Relaxed structures from a DFT study of interstitial N at the coincidence interface of RuAl(110) with Ti-terminated TiN(111)

They can include metastable forms and reference structures, such as a clean host or a free molecule. Learned potentials proposed many of the starting structures, and made any amorphous part.

A slab (Al78N64Ru78Ti84, net moment 14.1 μB), relaxed in r2SCAN with the first 68 atoms held:
304
Lattice="-2.9827 8.4365 0 -17.8964 -4.2182 0 0 0 33.09" pbc="T T F"
N -14.542 -3.151 12.512
N -12.57 -0.913 12.497
N -15.535 -0.338 12.491
N -18.515 0.248 12.505
N -10.617 1.309 12.548
N -13.598 1.882 12.526
N -16.556 2.457 12.535
N -11.647 4.104 12.512
N -14.607 4.693 12.485
N -3.623 5.074 12.537
N -17.485 -2.55 12.551
N -9.612 -1.518 12.564
N -4.587 0.071 12.612
N -7.617 0.705 12.587
N -2.596 2.283 12.603
N -5.631 2.909 12.602
N -19.497 3.048 12.554
N -8.658 3.514 12.564
N -6.622 5.694 12.595
N -9.627 6.313 12.62
N -4.571 7.875 12.579
Ti -11.995 2.434 13.645
Ti -12.896 -2.577 13.671
Ti -15.791 -1.997 13.681
Ti -18.78 -1.41 13.663
Ti -7.98 -0.923 13.706
Ti -10.929 -0.317 13.71
Ti -13.887 0.222 13.735
Ti -16.855 0.752 13.744
Ti -19.837 1.321 13.712
Ti -8.972 1.828 13.741
Ti -14.958 3.036 13.662
Ti -3.946 3.429 13.73
Ti -17.883 3.623 13.701
Ti -20.792 4.231 13.72
Ti -12.997 5.222 13.688
Ti -4.922 6.165 13.694
Ti -7.95 6.827 13.738
Ti -2.849 0.608 13.771
Ti -5.904 1.201 13.764
Ti -7.011 4.033 13.758
Ti -10.038 4.619 13.76
Ru -15.47 -3.628 15.797
Ru -12.335 0.42 15.821
Ru -9.36 0.365 15.821
Ru -15.378 0.53 15.838
Ru -18.414 0.641 15.845
Ru -15.34 4.634 15.788
Ru -6.486 0.363 15.936
Ru -0.652 0.641 15.897
Ru -12.19 4.625 15.875
Ru -6.302 4.822 15.922
Ru -3.452 4.836 15.864
Al -13.932 -1.593 16.047
Ru -3.638 0.549 16
Ru -9.165 4.659 15.965
Al -10.859 -1.746 16.077
Al -17.003 -1.483 16.068
Al -13.752 2.548 16.07
Al -10.732 2.527 16.069
Al -7.798 2.546 16.138
Al -16.845 2.63 16.089
Al -2.088 2.718 16.123
Al -19.919 2.755 16.115
Al -7.808 -1.767 16.24
Al -4.996 2.647 16.172
Al -4.99 6.977 16.248
Al -7.888 6.814 16.363
Ti -17.89 -4.203 6.531
Ti -12.9 -2.585 6.501
Ti -15.892 -1.992 6.508
Ti -18.882 -1.392 6.531
Ti -7.923 -0.964 6.541
Ti -10.908 -0.364 6.515
Ti -13.898 0.227 6.502
Ti -16.889 0.818 6.509
Ti -19.877 1.419 6.529
Ti -8.919 1.845 6.538
Ti -11.9 2.446 6.516
Ti -14.89 3.041 6.504
Ti -17.882 3.633 6.511
Ti -9.914 4.658 6.541
Ti -12.895 5.257 6.517
Ti -4.96 6.248 6.55
Ti -2.974 0.623 6.551
Ti -5.945 1.236 6.554
Ti -3.969 3.437 6.551
Ti -6.941 4.049 6.556
Ti -7.932 6.863 6.556
N -16.224 -3.674 7.629
N -11.242 -2.048 7.623
N -14.23 -1.455 7.616
N -17.218 -0.861 7.63
N -9.254 0.166 7.648
N -12.239 0.762 7.623
N -15.228 1.355 7.615
N -18.214 1.952 7.63
N -10.25 2.979 7.647
N -13.235 3.575 7.622
N -16.222 4.166 7.616
N -11.243 5.792 7.648
N -6.276 -0.438 7.674
N -1.311 1.149 7.657
N -4.291 1.76 7.676
N -7.271 2.373 7.672
N -2.308 3.96 7.654
N -5.289 4.572 7.675
N -8.266 5.185 7.672
N -3.3 6.775 7.656
N -6.281 7.387 7.677
Ti -14.565 -3.139 8.823
Ti -17.542 -2.546 8.846
Ti -9.59 -1.515 8.845
Ti -12.573 -0.921 8.824
Ti -15.559 -0.326 8.828
Ti -18.543 0.272 8.846
Ti -10.586 1.294 8.848
Ti -13.571 1.888 8.825
Ti -16.553 2.482 8.828
Ti -19.532 3.083 8.848
Ti -14.569 4.705 8.827
Ti -4.623 0.087 8.899
Ti -7.605 0.695 8.877
Ti -2.628 2.278 8.875
Ti -5.613 2.891 8.89
Ti -8.599 3.507 8.881
Ti -11.586 4.111 8.85
Ti -3.628 5.095 8.871
Ti -6.613 5.707 8.886
Ti -9.594 6.317 8.874
Ti -4.621 7.908 8.875
N -12.906 -2.599 10.072
N -15.878 -2.01 10.081
N -18.864 -1.41 10.103
N -7.937 -0.978 10.125
N -10.921 -0.377 10.089
N -13.901 0.212 10.071
N -2.961 0.61 10.137
N -16.877 0.803 10.078
N -5.95 1.226 10.148
N -19.859 1.403 10.101
N -8.936 1.835 10.119
N -11.922 2.432 10.083
N -14.906 3.019 10.069
N -3.962 3.417 10.127
N -17.876 3.614 10.081
N -6.954 4.036 10.137
N -20.852 4.217 10.106
N -9.935 4.65 10.119
N -12.913 5.249 10.086
N -4.951 6.236 10.129
N -7.938 6.85 10.146
Ti -16.207 -3.687 11.35
Ti -11.242 -2.051 11.326
Ti -14.215 -1.461 11.312
Ti -17.205 -0.879 11.325
Ti -12.261 0.762 11.334
Ti -15.223 1.345 11.343
Ti -10.28 2.971 11.347
Ti -13.266 3.564 11.31
Ti -16.226 4.158 11.315
Ti -6.28 -0.448 11.389
Ti -9.279 0.17 11.362
Ti -1.287 1.131 11.378
Ti -4.27 1.754 11.418
Ti -18.197 1.917 11.35
Ti -7.278 2.36 11.392
Ti -2.309 3.938 11.36
Ti -5.303 4.562 11.386
Ti -8.296 5.195 11.406
Ti -11.268 5.785 11.373
Ti -3.272 6.752 11.365
Ti -6.266 7.378 11.399
Al -16.869 4.733 18.048
Al -16.898 -3.651 18.089
Ru -15.396 -1.578 18.09
Ru -12.379 -1.641 18.081
Ru -18.387 -1.537 18.136
Al -10.867 0.448 18.069
Al -16.879 0.545 18.075
Al -13.862 0.483 18.061
Ru -15.348 2.603 18.097
Ru -12.339 2.561 18.105
Ru -9.369 2.567 18.143
Ru -18.372 2.663 18.114
Al -13.845 4.673 18.061
Al -10.842 4.656 18.149
Al -1.972 4.784 18.101
Ru -9.386 -1.672 18.151
Al -7.918 0.465 18.151
Al -4.968 0.514 18.222
Al -1.989 0.568 18.175
Ru -6.414 2.606 18.185
Ru -3.457 2.655 18.175
Al -7.854 4.698 18.207
Al -4.911 4.752 18.168
Ru -3.453 6.903 18.184
Ru -9.395 6.784 18.275
Ru -6.409 6.864 18.279
Al -16.866 -1.581 20.239
Al -13.881 -1.606 20.209
Al -10.898 -1.629 20.234
Ru -18.356 0.529 20.223
Ru -15.367 0.508 20.203
Ru -12.377 0.484 20.201
Ru -9.41 0.479 20.238
Al -16.858 2.623 20.217
Al -13.861 2.598 20.212
Al -10.885 2.591 20.249
Ru -18.353 4.743 20.206
Ru -15.369 4.713 20.193
Ru -12.383 4.692 20.225
Al -7.93 -1.628 20.313
Ru -6.435 0.495 20.285
Ru -3.439 0.528 20.294
Ru -0.45 0.543 20.251
Al -19.837 2.643 20.268
Al -7.913 2.599 20.285
Al -4.925 2.624 20.3
Al -1.948 2.64 20.278
Ru -9.393 4.699 20.277
Ru -6.403 4.726 20.29
Ru -3.428 4.749 20.259
Al -4.909 6.857 20.332
Al -7.91 6.832 20.354
Ru -15.365 -1.603 22.345
Ru -12.386 -1.61 22.338
Al -16.859 0.51 22.331
Al -13.874 0.498 22.315
Al -10.899 0.497 22.337
Ru -15.354 2.612 22.326
Al -16.861 4.725 22.323
Al -13.876 4.715 22.32
Al -16.851 -3.701 22.363
Ru -18.344 -1.594 22.378
Ru -9.414 -1.615 22.377
Al -7.926 0.496 22.369
Al -4.936 0.509 22.383
Al -1.929 0.517 22.383
Ru -18.339 2.626 22.353
Ru -12.387 2.604 22.352
Ru -9.407 2.606 22.379
Ru -6.424 2.613 22.396
Ru -3.431 2.623 22.397
Al -10.901 4.712 22.356
Al -7.91 4.719 22.384
Al -4.914 4.73 22.385
Al -1.935 4.739 22.36
Ru -9.41 6.826 22.418
Ru -6.422 6.838 22.413
Ru -3.425 6.846 22.394
Al -13.875 -1.606 24.438
Ru -15.356 0.505 24.425
Ru -12.385 0.504 24.429
Al -19.827 2.623 24.449
Al -16.811 2.62 24.413
Ru -15.359 4.729 24.421
Ru -12.392 4.721 24.443
Al -16.852 -1.593 24.472
Al -10.9 -1.603 24.459
Al -7.923 -1.605 24.496
Ru -18.344 0.535 24.473
Ru -9.412 0.504 24.457
Ru -6.429 0.506 24.471
Ru -3.443 0.517 24.469
Ru -0.441 0.494 24.508
Al -13.88 2.615 24.459
Al -10.903 2.614 24.47
Al -7.918 2.615 24.486
Al -4.928 2.625 24.489
Al -1.935 2.609 24.491
Ru -18.338 4.71 24.48
Ru -9.41 4.719 24.467
Ru -6.422 4.719 24.478
Ru -3.432 4.752 24.49
Al -7.908 6.832 24.522
Al -4.956 6.843 24.471
Ru -12.388 -1.581 26.543
Al -10.905 0.523 26.537
Al -13.861 0.555 26.525
Al -1.957 4.619 26.514
Al -16.818 4.748 26.516
Al -13.896 4.725 26.531
Al -10.907 4.736 26.545
Al -16.817 -3.559 26.587
Ru -18.346 -1.587 26.581
Ru -15.312 -1.551 26.553
Ru -9.427 -1.602 26.567
Al -16.838 0.496 26.551
Al -7.929 0.502 26.553
Al -4.941 0.476 26.56
Al -1.963 0.526 26.553
Ru -18.381 2.609 26.618
Ru -15.401 2.624 26.55
Ru -12.388 2.636 26.555
Ru -9.408 2.625 26.569
Ru -6.425 2.607 26.578
Ru -3.468 2.588 26.584
Al -7.905 4.736 26.564
Al -4.93 4.711 26.576
Ru -9.414 6.829 26.588
Ru -6.377 6.834 26.6
Ru -3.366 6.832 26.647
N -19.81 3.165 27.646
